Relaxed structures from a DFT study of a regular O atom (as a self-trapping site) near the interface of amorphous HfO2 on amorphous In3GaZn2O8

They can include metastable forms and reference structures, such as a clean host or a free molecule. Learned potentials proposed many of the starting structures, and made any amorphous part.

A periodic cell (Ga10Hf40In30O160Zn20, charge +1, net moment 1 μB), relaxed in r2SCAN:
260
Lattice="11 0 0 0 11 0 0 0 26.6804" pbc="T T T"
O 4.345 5.744 0.332
In 1.722 9.254 0.273
O 5.078 0.001 0.507
Ga 0.834 4.086 0.743
O 3.474 8.262 0.726
O 10.504 5.395 0.91
In 9.625 1.833 0.954
Zn 5.081 1.867 1.079
O 0.396 7.79 1.132
O 7.003 5.291 1.427
Zn 6.901 7.378 1.421
O 7.413 9.665 1.485
O 8.847 7.341 1.587
In 9.613 9.386 1.798
O 0.58 2.612 1.909
O 0.7 10.216 1.909
In 1.88 0.956 1.989
O 1.938 5.052 1.983
In 4.868 9.504 1.962
In 3.657 6.505 2.116
Zn 7.224 0.41 2.316
In 8.882 5.261 2.34
O 3.574 2.159 2.408
Ga 0.73 6.456 2.408
O 9.236 0.404 2.479
O 6.424 2.264 2.517
Zn 5.923 4.11 2.457
O 9.142 3.196 2.761
O 5.388 7.604 2.761
O 3.132 10.41 2.93
Zn 3.025 3.796 3.286
O 2.114 7.338 3.299
O 4.599 5.015 3.469
O 5.782 10.7 3.554
O 10.508 5.911 3.668
In 1.543 9.249 3.71
Zn 4.249 0.864 3.819
O 10.267 9.083 3.894
Zn 7.754 2.438 3.969
In 10.992 3.388 3.978
O 7.889 5.614 4.239
O 0.692 1.276 4.255
In 9.951 0.123 4.512
In 5.774 6.572 4.66
In 9.243 7.37 4.674
O 1.859 3.925 4.79
O 8.009 0.684 4.94
O 7.286 8.086 4.885
In 6.643 9.935 5.328
O 3.498 1.345 5.476
O 9.789 3.644 5.641
O 7.051 3.091 5.679
O 3.844 6.902 5.679
O 1.862 9.288 5.768
Ga 8.087 4.647 5.856
In 1.542 1.181 6.218
In 2.613 5.255 6.204
O 4.752 9.701 6.345
O 6.315 5.502 6.365
O 10.673 0.039 6.515
Ga 3.365 8.455 6.531
O 9.906 7.931 6.559
Ga 4.258 0.411 6.88
Zn 5.496 3.586 6.859
In 7.635 1.426 6.951
Zn 0.325 9.169 6.969
O 7.476 10.351 7.208
O 5.57 1.563 7.405
O 3.819 4.217 7.495
O 8.82 5.307 7.453
O 1.018 5.521 7.463
In 10.576 3.972 7.659
O 2.741 0.312 7.896
O 0.854 2.256 7.924
Ga 9.157 7.043 7.943
O 9.08 2.316 8.091
Zn 6.375 6.06 8.167
O 2.868 8.078 8.281
In 10.322 0.571 8.552
O 6.339 4.077 8.804
O 7.549 7.546 8.761
O 0.513 9.752 8.861
Zn 1.477 6.704 8.957
In 7.04 9.663 9.091
Zn 2.152 1.936 9.337
O 10.433 7.007 9.286
Zn 5.418 1.293 9.398
In 4.319 4.458 9.538
In 2.657 9.804 9.502
O 4.987 10.358 9.606
O 7.284 1.184 9.708
O 9.068 10.014 9.729
In 8.013 3.341 9.755
O 10.043 4.232 9.8
O 5.278 6.432 9.811
O 4.001 2.438 9.88
O 2.653 5.624 10.241
Ga 10.527 8.78 10.24
O 10.436 1.186 10.515
O 2.334 0.449 10.736
O 1.368 7.999 10.709
Ga 9.808 5.888 10.785
In 7.007 7.051 11.001
In 3.744 7.215 11.044
In 8.526 0.536 11.242
O 1.666 2.941 11.2
O 8.008 5.245 11.196
O 6.695 9.102 11.198
O 9.177 7.64 11.316
In 10.613 3.024 11.572
O 3.568 9.154 11.622
Ga 5.175 10.118 11.569
Zn 0.76 0.359 11.796
O 8.503 2.666 11.77
In 3.591 1.913 11.912
O 4.064 4.056 12.117
In 2.043 4.77 12.121
O 10.815 9.67 12.077
O 5.466 0.888 12.24
O 10.876 5.212 12.191
O 5.363 6.771 12.522
In 1.328 8.308 12.786
Zn 8.06 4.175 12.913
O 10.836 1.496 13.145
In 9.127 8.754 13.079
O 8.173 10.72 13.097
O 2.537 6.56 13.244
Ga 4.993 5.113 13.26
O 2.666 0.971 13.568
O 5.245 9.859 13.685
O 6.413 4.122 13.823
O 10.689 7.457 13.877
O 1.234 3.871 13.977
O 7.704 7.67 14.045
Zn 5.85 8.031 13.981
Hf 6.349 0.457 14.233
Zn 3.417 10.31 14.335
O 9.272 4.417 14.429
Hf 10.99 5.539 14.397
Zn 9.712 0.629 14.523
Hf 1.252 1.941 14.637
O 2.198 8.785 14.673
O 4.328 5.325 15.007
O 5.18 1.958 15.101
Hf 3.106 6.992 15.344
O 0.437 0.028 15.41
O 8.056 0.504 15.412
O 10.324 2.454 15.577
Zn 8.296 6.797 15.589
O 4.862 8.001 15.666
Hf 5.785 3.918 15.784
O 1.476 5.892 15.858
O 2.411 2.361 16.232
O 9.96 5.968 16.239
O 5.832 10.789 16.179
O 3.09 10.73 16.27
O 7.417 2.823 16.439
O 7.034 5.421 16.381
Hf 9.146 3.938 16.522
Hf 1.347 9.749 16.681
Hf 4.313 1.217 16.859
O 7.609 7.973 17.05
Hf 5.775 8.967 17.199
Hf 7.766 0.943 17.332
O 4.585 3.438 17.338
O 2.451 7.862 17.266
O 10.766 8.318 17.37
O 0.115 4.115 17.56
Hf 0.637 6.454 17.67
O 9.453 10.717 17.681
Hf 2.022 3.349 17.903
O 9.286 2.145 18.153
O 5.915 1.295 18.319
O 8.61 4.707 18.287
Hf 7.043 6.074 18.353
O 5.281 7.411 18.421
Hf 9.016 8.839 18.356
O 4.463 9.931 18.517
O 7.197 10.047 18.523
O 1.284 10.69 18.465
O 3.346 1.895 18.677
O 2.165 5.215 18.712
O 0.895 2.167 19.116
Hf 10.491 0.591 19.221
O 5.952 4.839 19.314
Hf 5.218 3.021 19.446
Hf 10.075 3.708 19.449
Hf 3.589 8.178 19.397
O 10.677 5.889 19.501
O 8.322 7.215 19.499
O 1.479 7.743 19.737
O 10.006 9.506 19.998
Hf 5.885 10.719 20.046
Hf 2.494 0.7 20.107
O 6.826 2.47 20.482
O 4.508 1.062 20.732
O 9.812 1.961 20.669
Hf 1.523 5.801 20.651
O 3.615 6.595 20.66
O 2.703 9.732 20.742
O 8.74 4.509 20.763
O 5.062 9.051 20.901
O 0.62 0.206 21.001
O 0.493 4.004 21.039
O 4.275 3.708 21.138
Hf 9.284 6.367 21.157
Hf 0.691 9.093 21.206
O 7.316 10.675 21.391
O 2.281 1.941 21.729
O 0.096 6.996 21.878
Hf 7.481 3.495 21.993
Hf 0.291 2.151 22.094
O 8.018 7.633 22.096
Hf 4.393 5.51 22.229
O 6.41 5.218 22.376
O 2.253 5.652 22.543
Hf 3.897 9.144 22.607
Hf 4.142 2.165 22.66
Hf 8.199 9.545 22.674
O 1.957 8.574 22.826
O 10.218 9.41 22.797
O 4.188 0.044 23.115
O 8.857 5.398 23.095
O 6.188 2.365 23.241
O 8.915 2.62 23.252
O 4.802 7.379 23.272
O 4.034 4.065 23.627
O 0.593 0.684 23.724
O 0.444 3.262 23.813
Hf 7.254 6.605 23.813
Hf 1.349 6.877 23.843
O 8.62 10.935 24.249
O 7.268 8.666 24.271
Hf 9.731 4.211 24.536
O 3.214 1.847 24.562
Hf 7.528 1.709 24.672
Hf 10.505 10.254 24.701
O 6.133 0.202 24.917
O 10.926 5.915 24.91
O 3.748 9.205 24.857
O 5.751 5.796 24.998
O 2.802 6.312 25.058
O 0.583 8.509 25.245
Hf 4.127 0.127 25.264
Hf 1.175 1.899 25.273
O 8.041 3.522 25.463
O 8.39 6.286 25.506
Hf 3.865 4.315 25.604
Hf 4.486 7.387 25.603
Hf 7.274 9.908 26.092
O 10.849 0.569 26.206
O 10.596 3.127 26.194
O 9.283 9.16 26.222
O 2.168 3.515 26.282
Zn 6.765 4.69 26.301
O 5.298 3.146 26.352
Hf 10.022 7.118 26.361
O 2.388 0.314 26.51
O 7.933 0.976 26.63
O 6.043 8.292 26.565

A periodic cell (Ga10Hf40In30O160Zn20, charge +1, net moment 1 μB), relaxed in r2SCAN:
260
Lattice="11 0 0 0 11 0 0 0 26.6804" pbc="T T T"
O 4.319 5.71 0.321
In 1.718 9.236 0.288
O 5.049 10.993 0.523
Ga 0.826 4.072 0.749
O 3.475 8.241 0.725
O 10.497 5.377 0.92
In 9.606 1.823 0.953
Zn 5.055 1.866 1.082
O 0.4 7.76 1.129
O 6.98 5.282 1.436
Zn 6.898 7.381 1.439
O 7.414 9.635 1.484
O 8.846 7.324 1.586
In 9.619 9.37 1.808
O 0.56 2.6 1.908
O 0.705 10.183 1.929
In 1.85 0.939 2.041
O 1.927 5.021 2.01
In 4.849 9.492 1.975
In 3.653 6.473 2.113
Zn 7.217 0.391 2.295
In 8.867 5.251 2.339
O 3.551 2.148 2.411
Ga 0.728 6.439 2.418
O 9.232 0.389 2.482
O 6.402 2.247 2.52
Zn 5.923 4.098 2.489
O 9.121 3.184 2.758
O 5.373 7.589 2.764
O 3.124 10.393 2.964
Zn 3.014 3.773 3.323
O 2.119 7.315 3.301
O 4.583 5 3.485
O 5.789 10.684 3.553
O 10.504 5.89 3.675
Zn 4.269 0.862 3.81
In 1.557 9.218 3.761
O 10.276 9.07 3.905
Zn 7.745 2.406 3.969
In 10.972 3.401 3.971
O 0.696 1.277 4.235
O 7.881 5.616 4.231
In 9.96 0.116 4.523
In 5.76 6.57 4.67
In 9.236 7.36 4.685
O 1.846 3.87 4.841
O 7.276 8.081 4.887
O 8.018 0.671 4.952
In 6.643 9.932 5.343
O 3.514 1.369 5.454
O 9.782 3.653 5.642
O 7.046 3.077 5.669
O 3.853 6.887 5.738
Ga 8.073 4.638 5.843
O 1.868 9.181 5.821
In 1.549 1.319 6.204
In 2.609 5.241 6.231
O 6.302 5.473 6.35
O 4.742 9.707 6.357
O 10.713 0.084 6.517
O 9.883 7.981 6.553
Ga 3.392 8.434 6.609
Ga 4.246 0.426 6.869
Zn 5.483 3.572 6.857
In 7.629 1.43 6.967
Zn 0.311 9.204 6.978
O 7.473 10.356 7.217
O 5.563 1.562 7.41
O 8.803 5.354 7.421
O 0.995 5.572 7.447
O 3.802 4.186 7.509
In 10.549 4.018 7.669
O 2.709 0.368 7.849
O 0.852 2.329 7.928
Ga 9.125 7.096 7.933
O 9.076 2.334 8.09
Zn 6.431 6.038 8.149
O 2.962 8.094 8.415
In 10.335 0.599 8.56
O 7.527 7.581 8.748
O 6.351 4.054 8.784
O 0.524 9.763 8.872
Zn 1.402 6.708 8.979
In 7.032 9.702 9.109
O 10.388 7.041 9.277
Zn 5.41 1.314 9.418
Zn 2.108 2.048 9.381
In 2.638 9.941 9.465
In 4.343 4.447 9.554
O 4.924 10.391 9.599
O 7.279 1.174 9.707
O 9.076 10.041 9.731
In 8.019 3.352 9.765
O 10.033 4.267 9.797
O 5.322 6.397 9.76
O 3.991 2.446 9.901
O 2.669 5.648 10.186
Ga 10.518 8.801 10.27
O 10.444 1.237 10.512
O 2.298 0.522 10.745
In 3.741 7.364 10.683
O 1.303 7.93 10.735
Ga 9.787 5.931 10.785
In 6.985 7.075 11.031
O 6.596 9.1 11.145
In 8.552 0.576 11.249
O 1.654 3.018 11.187
O 7.991 5.276 11.166
O 9.149 7.68 11.335
In 10.613 3.069 11.606
O 3.485 9.166 11.596
Ga 5.109 10.137 11.577
Zn 0.753 0.394 11.845
O 8.5 2.704 11.776
In 3.56 1.952 11.952
O 4.051 4.095 12.085
In 2.047 4.861 12.079
O 10.823 9.696 12.07
O 5.425 0.899 12.233
O 10.872 5.272 12.172
O 5.258 6.835 12.467
In 1.372 8.357 12.793
Zn 8.097 4.252 12.907
O 8.049 10.688 13.018
In 9.124 8.803 13.109
O 10.816 1.516 13.153
Ga 4.99 5.165 13.205
O 2.291 6.509 13.424
O 2.622 1.006 13.591
O 5.184 9.861 13.668
O 6.418 4.182 13.76
O 1.229 3.928 13.943
O 10.688 7.576 13.925
O 7.673 7.685 14.025
Zn 5.81 8.035 13.969
Hf 6.362 0.415 14.192
O 9.264 4.648 14.395
Hf 0.068 5.66 14.376
Zn 3.38 10.377 14.373
Zn 9.792 0.735 14.678
Hf 1.185 2.064 14.674
O 2.243 8.786 14.726
O 4.342 5.33 14.966
O 5.224 1.963 15.053
O 8.091 0.418 15.372
Hf 3.126 6.962 15.366
O 0.497 10.968 15.381
Zn 8.304 6.741 15.527
O 10.431 2.432 15.678
Hf 5.847 3.93 15.719
O 4.881 8.004 15.694
O 1.519 5.866 15.946
O 2.476 2.405 16.217
O 5.846 10.78 16.173
O 7.513 2.821 16.327
O 10.017 5.993 16.264
O 3.136 10.728 16.348
Hf 9.271 3.907 16.392
O 6.986 5.467 16.363
Hf 1.351 9.748 16.643
Hf 4.338 1.271 16.793
O 7.634 7.975 17.043
Hf 5.818 8.959 17.217
Hf 7.819 0.934 17.277
O 4.69 3.461 17.322
O 2.525 7.834 17.338
O 10.812 8.299 17.381
O 0.114 4.113 17.607
O 9.529 10.684 17.624
Hf 0.602 6.411 17.698
Hf 1.991 3.326 17.904
O 8.622 4.638 18.207
O 5.938 1.325 18.256
O 9.221 2.051 18.284
Hf 7.089 6.023 18.333
Hf 9.049 8.825 18.322
O 5.292 7.368 18.405
O 7.264 10.1 18.514
O 1.331 10.635 18.486
O 3.366 1.914 18.661
O 2.181 5.174 18.75
O 4.547 9.877 18.669
O 0.886 2.115 19.1
Hf 10.504 0.54 19.226
Hf 3.506 8.081 19.228
Hf 5.209 3.034 19.398
Hf 10.031 3.646 19.434
O 6.044 4.803 19.398
O 10.65 5.83 19.53
O 8.355 7.183 19.472
O 1.419 7.688 19.731
O 10.003 9.495 20
Hf 6.028 10.953 20.012
Hf 2.541 0.628 20.055
O 6.774 2.261 20.472
O 3.627 6.633 20.64
O 4.485 1.056 20.727
O 9.84 1.882 20.723
O 8.689 4.445 20.742
Hf 1.499 5.749 20.659
O 2.832 9.617 20.722
O 0.702 0.129 20.998
O 0.478 3.963 21.041
O 5.253 9.261 21.023
O 4.29 3.704 21.116
Hf 9.272 6.309 21.148
Hf 0.701 9.043 21.192
O 7.352 10.663 21.434
O 2.296 1.918 21.677
O 0.081 6.958 21.89
Hf 7.435 3.404 21.951
Hf 0.334 2.111 22.082
O 8 7.596 22.073
Hf 4.404 5.506 22.187
O 6.413 5.152 22.39
O 2.268 5.645 22.528
Hf 4.112 2.157 22.65
Hf 3.878 9.135 22.651
Hf 8.227 9.489 22.689
O 1.942 8.563 22.832
O 10.232 9.374 22.802
O 4.122 0.046 23.132
O 8.875 5.384 23.082
O 6.151 2.317 23.233
O 4.847 7.382 23.234
O 8.829 2.612 23.259
O 4.027 4.064 23.596
O 0.614 0.653 23.734
O 0.4 3.222 23.806
Hf 7.259 6.558 23.805
Hf 1.333 6.853 23.838
O 7.311 8.614 24.284
O 8.62 10.907 24.26
Hf 9.697 4.193 24.541
O 3.211 1.868 24.581
Hf 7.497 1.684 24.68
Hf 10.513 10.234 24.708
O 6.119 0.153 24.919
O 10.931 5.882 24.918
O 3.753 9.185 24.85
O 5.746 5.779 24.998
O 2.811 6.302 25.027
O 0.586 8.482 25.249
Hf 4.108 0.124 25.276
Hf 1.157 1.888 25.284
O 8.028 3.482 25.497
O 8.402 6.217 25.5
Hf 3.856 4.281 25.575
Hf 4.485 7.361 25.615
Hf 7.284 9.875 26.09
O 10.831 0.554 26.211
O 10.584 3.112 26.196
O 9.292 9.133 26.23
O 5.293 3.112 26.326
O 2.149 3.519 26.273
Zn 6.751 4.668 26.313
Hf 10.023 7.09 26.364
O 2.369 0.293 26.506
O 7.915 0.942 26.639
O 6.046 8.269 26.559

A periodic cell (Ga10Hf40In30O160Zn20, charge +2), relaxed in r2SCAN:
260
Lattice="11 0 0 0 11 0 0 0 26.6804" pbc="T T T"
O 7.904 0.942 0.01
O 4.346 5.735 0.333
In 1.713 9.248 0.264
O 5.056 0.018 0.528
Ga 0.839 4.085 0.745
O 3.463 8.257 0.727
O 10.501 5.393 0.918
In 9.632 1.833 0.957
Zn 5.026 1.891 1.074
O 0.38 7.794 1.141
O 7 5.317 1.431
Zn 6.906 7.406 1.441
O 7.414 9.624 1.481
O 8.843 7.339 1.608
In 9.627 9.384 1.791
O 0.572 2.616 1.921
O 0.698 10.22 1.91
In 1.875 0.958 1.987
O 1.933 5.054 1.989
In 4.833 9.505 1.956
In 3.649 6.505 2.11
Zn 7.191 0.439 2.151
In 8.876 5.252 2.348
O 3.557 2.169 2.419
Zn 5.909 4.126 2.433
Ga 0.721 6.455 2.413
O 9.199 0.396 2.473
O 6.408 2.278 2.507
O 9.125 3.19 2.784
O 5.379 7.614 2.762
O 3.124 10.419 2.947
Zn 3.016 3.804 3.299
O 2.106 7.339 3.302
O 4.597 5.019 3.474
O 5.8 10.727 3.497
O 10.494 5.914 3.673
In 1.529 9.251 3.708
Zn 4.253 0.867 3.819
O 10.253 9.092 3.893
Zn 7.714 2.404 3.967
In 10.989 3.386 3.982
O 0.676 1.278 4.256
O 7.876 5.618 4.256
In 9.931 0.129 4.511
In 5.763 6.573 4.658
In 9.229 7.382 4.668
O 1.849 3.945 4.802
O 7.267 8.084 4.912
O 7.997 0.698 4.967
In 6.631 9.954 5.293
O 3.5 1.374 5.47
O 7.063 3.093 5.708
O 9.802 3.658 5.658
O 3.845 6.922 5.676
O 1.846 9.319 5.761
Ga 8.114 4.642 5.854
In 1.536 1.17 6.212
In 2.621 5.276 6.2
O 4.733 9.736 6.301
O 6.284 5.478 6.379
O 10.652 0.054 6.521
O 9.908 7.933 6.549
Ga 3.354 8.485 6.513
Ga 4.257 0.438 6.878
Zn 5.514 3.601 6.859
In 7.642 1.415 6.992
Zn 0.312 9.185 6.971
O 7.419 10.353 7.204
O 5.559 1.609 7.412
O 3.844 4.237 7.491
O 8.809 5.32 7.452
O 1.045 5.529 7.491
In 10.585 3.984 7.677
O 2.738 0.324 7.889
O 0.862 2.267 7.919
Ga 9.147 7.061 7.935
O 9.092 2.33 8.105
Zn 6.373 6.069 8.185
O 2.846 8.095 8.253
In 10.348 0.592 8.573
O 6.332 4.088 8.802
O 7.54 7.557 8.753
O 0.51 9.766 8.858
Zn 1.471 6.736 8.983
In 7.028 9.676 9.098
Zn 2.149 1.935 9.336
O 10.42 7.026 9.276
Zn 5.415 1.311 9.423
In 2.657 9.801 9.497
In 4.318 4.468 9.564
O 4.97 10.382 9.593
O 7.285 1.2 9.688
O 9.061 10.043 9.726
In 8.017 3.375 9.751
O 10.052 4.253 9.797
O 5.28 6.432 9.831
O 3.989 2.448 9.883
O 2.646 5.645 10.235
Ga 10.519 8.813 10.249
O 10.46 1.196 10.546
O 2.316 0.457 10.716
O 1.33 7.997 10.694
Ga 9.812 5.921 10.781
In 7.016 7.074 11.02
In 3.765 7.191 11.114
In 8.53 0.568 11.246
O 1.656 2.946 11.203
O 8.018 5.271 11.174
O 6.657 9.111 11.176
O 9.182 7.68 11.325
In 10.602 3.051 11.586
O 3.534 9.157 11.584
Ga 5.144 10.128 11.57
O 8.494 2.696 11.755
Zn 0.808 0.416 11.882
In 3.576 1.932 11.93
O 4.062 4.08 12.088
In 2.034 4.784 12.119
O 10.85 9.706 12.077
O 5.436 0.895 12.227
O 10.876 5.241 12.177
O 5.4 6.77 12.544
In 1.352 8.332 12.784
Zn 8.046 4.212 12.902
In 9.154 8.799 13.105
O 8.119 10.72 13.065
O 10.781 1.504 13.158
O 2.596 6.588 13.181
Ga 4.991 5.108 13.266
O 2.549 0.954 13.511
O 5.205 9.861 13.666
O 6.396 4.088 13.801
O 10.713 7.495 13.872
O 1.209 3.9 13.958
Zn 5.876 8.054 13.992
O 7.729 7.699 14.05
Hf 6.349 0.433 14.232
Zn 3.374 10.354 14.329
O 9.205 4.566 14.41
Hf 10.973 5.579 14.386
Zn 9.732 0.688 14.642
Hf 1.178 1.998 14.7
O 2.234 8.766 14.673
O 4.315 5.299 15.001
O 5.177 1.931 15.085
O 8.055 0.424 15.421
Hf 3.135 6.993 15.353
O 0.458 10.949 15.374
O 10.381 2.404 15.633
Zn 8.284 6.732 15.565
O 4.894 7.981 15.669
Hf 5.8 3.9 15.776
O 1.48 5.913 15.831
O 2.439 2.372 16.219
O 5.828 10.764 16.173
O 9.981 5.952 16.261
O 3.092 10.731 16.269
O 7.46 2.802 16.388
Hf 9.223 3.872 16.44
O 6.966 5.44 16.376
Hf 1.349 9.737 16.672
Hf 4.33 1.199 16.853
O 7.634 7.949 17.043
Hf 5.804 8.943 17.203
Hf 7.782 0.924 17.34
O 4.627 3.406 17.343
O 2.495 7.835 17.281
O 10.794 8.298 17.368
O 0.135 4.094 17.564
Hf 0.649 6.431 17.658
O 9.477 10.697 17.672
Hf 2.027 3.321 17.912
O 9.247 2.1 18.23
O 8.625 4.66 18.23
O 5.934 1.273 18.318
Hf 7.058 6.048 18.34
Hf 9.037 8.816 18.337
O 5.304 7.386 18.425
O 4.481 9.905 18.519
O 7.218 10.03 18.52
O 1.288 10.674 18.468
O 3.354 1.87 18.672
O 2.176 5.188 18.71
O 0.892 2.143 19.123
Hf 10.488 0.566 19.237
O 5.991 4.803 19.325
Hf 5.227 2.989 19.445
Hf 10.07 3.68 19.439
Hf 3.591 8.151 19.37
O 10.677 5.866 19.491
O 8.34 7.192 19.487
O 1.479 7.718 19.733
O 10.01 9.486 19.998
Hf 5.898 10.695 20.044
Hf 2.502 0.667 20.094
O 6.827 2.442 20.502
Hf 1.526 5.781 20.643
O 3.618 6.574 20.649
O 4.519 1.041 20.727
O 9.825 1.945 20.705
O 8.725 4.493 20.737
O 2.715 9.7 20.733
O 5.081 9.035 20.91
O 0.636 0.181 21.007
O 0.495 3.991 21.038
O 4.279 3.691 21.132
Hf 9.289 6.347 21.139
Hf 0.698 9.071 21.197
O 7.335 10.665 21.387
O 2.298 1.921 21.718
O 0.096 6.978 21.876
Hf 7.494 3.48 21.999
Hf 0.319 2.139 22.087
O 8.03 7.615 22.094
Hf 4.393 5.492 22.214
O 6.409 5.198 22.377
O 2.257 5.636 22.538
Hf 3.903 9.13 22.595
Hf 4.147 2.147 22.653
Hf 8.204 9.529 22.668
O 1.959 8.558 22.824
O 10.217 9.405 22.801
O 4.192 0.029 23.117
O 8.851 5.359 23.087
O 6.191 2.356 23.26
O 8.889 2.604 23.292
O 4.8 7.361 23.275
O 4.034 4.05 23.622
O 0.603 0.668 23.731
O 0.435 3.246 23.816
Hf 7.254 6.581 23.797
Hf 1.35 6.861 23.83
O 7.262 8.644 24.265
O 8.603 10.914 24.278
Hf 9.726 4.194 24.545
O 3.214 1.835 24.563
Hf 7.51 1.708 24.693
Hf 10.507 10.245 24.696
O 6.128 0.183 24.932
O 10.927 5.902 24.907
O 3.744 9.193 24.861
O 5.754 5.785 24.998
O 2.802 6.296 25.058
O 0.579 8.495 25.246
Hf 4.121 0.115 25.263
Hf 1.176 1.891 25.274
O 8.058 3.493 25.524
O 8.394 6.265 25.5
Hf 3.866 4.307 25.595
Hf 4.482 7.373 25.59
Hf 7.283 9.869 26.054
O 10.835 0.566 26.209
O 10.608 3.123 26.205
O 9.286 9.139 26.224
O 5.31 3.145 26.346
O 2.178 3.502 26.293
Zn 6.776 4.7 26.302
Hf 10.027 7.101 26.351
O 2.379 0.306 26.512
O 6.039 8.288 26.566
